Relaxed structures: P63/mmc GaS(0001) on Fm-3m Li2S(111)

4 cells of GaS(0001) on 3 of Li2S(111), with [2-1-10] along [1-21]; the film is strained by −3.1% and −3.1% in the plane and +2.1% along its normal. The learned potential PET-MAD placed the film on the substrate, for up to three pairs of terminations. DFT then relaxed up to 6 Å on each side of the interface, with the rest of the substrate held and the rest of the film rigid, and the same atoms of each slab alone.

The interface (24 Ga, 36 Li and 42 S atoms), relaxed in r2SCAN+rVV10:
102
Lattice="0 6.9318 0 -6.0031 -3.4659 0 0 0 56" pbc="T T F"
Li -6 -3.464 7.538
Li -3.998 0.002 7.538
Li -1.997 3.468 7.538
S -3.998 -2.309 8.199
S -6 1.157 8.199
S -1.997 1.157 8.199
Li -5.999 -1.153 9.044
Li -1.997 -1.153 9.044
Li -3.998 2.313 9.044
Li -6.002 1.155 10.655
Li -2 1.155 10.655
Li -4.001 4.621 10.655
S -6.002 -1.155 11.483
S -2 -1.155 11.483
S -4.001 2.311 11.483
Li -4.002 0 12.283
Li 0 0 12.283
Li -2.001 3.466 12.283
Li -2.001 -1.155 13.917
Li -4.002 2.311 13.917
Li 0 2.311 13.917
S -4.002 0 14.734
S 0 0 14.734
S -2.001 3.466 14.734
Li -4.002 -2.311 15.551
Li -2.001 1.155 15.551
Li 0 4.621 15.551
Li -4.002 0 17.184
Li 0 0 17.184
Li -2.001 3.466 17.184
S -4.002 -2.311 18.001
S -2.001 1.155 18.001
S 0 4.621 18.001
Li -2.001 -1.155 18.818
Li -4.002 2.311 18.818
Li 0 2.311 18.818
Li -4.002 -2.311 20.452
Li -2.001 1.155 20.452
Li 0 4.621 20.452
S -2.001 -1.155 21.267
S -4.003 2.309 21.264
S 0 2.31 21.267
Li -4.003 0 22.092
Li -6 3.463 22.091
Li -2.004 3.464 22.09
Li -6 -1.162 23.709
Li -4 2.315 23.71
Li -2.007 5.771 23.709
S -2.012 3.462 24.55
S -4.001 0 24.56
S -5.994 3.462 24.554
Li -1.996 1.144 25.239
Li -0.003 4.614 25.227
Li -4.006 -2.299 25.286
S -4.127 1.715 28.049
S -4.125 -1.767 28.055
S -1.141 -0.018 28.061
S -1.108 3.443 28.069
Ga -3.136 -0.02 29.182
Ga -0.123 1.703 29.189
Ga -3.119 3.438 29.187
Ga -0.121 5.184 29.195
Ga -3.13 -0.025 31.615
Ga -0.121 1.707 31.619
Ga -3.125 3.443 31.618
Ga -0.122 5.179 31.622
S -4.126 -1.756 32.746
S -1.124 -0.024 32.746
S -4.126 1.709 32.746
S -1.124 3.442 32.746
S -3.148 -0.02 35.961
S -0.146 1.713 35.961
S -3.148 3.446 35.961
S -0.146 5.179 35.961
Ga -4.147 -1.753 37.091
Ga -1.145 -0.02 37.091
Ga -4.147 1.713 37.091
Ga -1.145 3.446 37.091
Ga -4.136 -1.75 39.535
Ga -1.135 -0.017 39.535
Ga -4.136 1.716 39.535
Ga -1.135 3.449 39.535
S -3.135 -0.016 40.666
S -0.134 1.717 40.666
S -3.135 3.45 40.666
S -0.134 5.183 40.666
S -4.114 -1.758 43.829
S -1.112 -0.025 43.829
S -4.114 1.708 43.829
S -1.112 3.441 43.829
Ga -3.112 -0.025 44.954
Ga -0.11 1.708 44.954
Ga -3.112 3.44 44.954
Ga -0.11 5.173 44.954
Ga -3.12 -0.027 47.393
Ga -0.118 1.706 47.393
Ga -3.12 3.439 47.393
Ga -0.118 5.172 47.393
S -4.121 -1.759 48.52
S -1.119 -0.026 48.52
S -4.121 1.707 48.52
S -1.119 3.44 48.52

The strained slab of P63/mmc GaS(0001) alone (24 Ga and 24 S atoms), relaxed in r2SCAN+rVV10:
48
Lattice="0 6.9318 0 -6.0031 -3.4659 0 0 0 33.6" pbc="T T F"
S -4.137 -1.765 6.566
S -1.135 -0.034 6.567
S -4.137 1.7 6.568
S -1.134 3.434 6.568
Ga -3.136 -0.034 7.695
Ga -0.135 1.7 7.695
Ga -3.136 3.434 7.695
Ga -0.134 5.166 7.698
Ga -3.127 -0.032 10.135
Ga -0.126 1.701 10.135
Ga -3.127 3.434 10.135
Ga -0.126 5.166 10.136
S -4.128 -1.764 11.26
S -1.127 -0.031 11.26
S -4.128 1.702 11.26
S -1.127 3.435 11.26
S -3.15 -0.028 14.474
S -0.149 1.705 14.474
S -3.15 3.438 14.474
S -0.149 5.171 14.474
Ga -4.149 -1.76 15.605
Ga -1.148 -0.027 15.605
Ga -4.149 1.706 15.605
Ga -1.148 3.439 15.605
Ga -4.139 -1.757 18.049
Ga -1.137 -0.024 18.049
Ga -4.139 1.709 18.049
Ga -1.137 3.442 18.049
S -3.138 -0.024 19.18
S -0.136 1.709 19.18
S -3.138 3.442 19.18
S -0.136 5.175 19.18
S -4.117 -1.766 22.343
S -1.115 -0.033 22.343
S -4.117 1.7 22.343
S -1.115 3.433 22.343
Ga -3.115 -0.033 23.468
Ga -0.113 1.7 23.468
Ga -3.115 3.433 23.468
Ga -0.113 5.166 23.468
Ga -3.123 -0.034 25.907
Ga -0.121 1.698 25.907
Ga -3.123 3.431 25.907
Ga -0.121 5.164 25.907
S -4.123 -1.767 27.034
S -1.122 -0.034 27.034
S -4.123 1.699 27.034
S -1.122 3.432 27.034
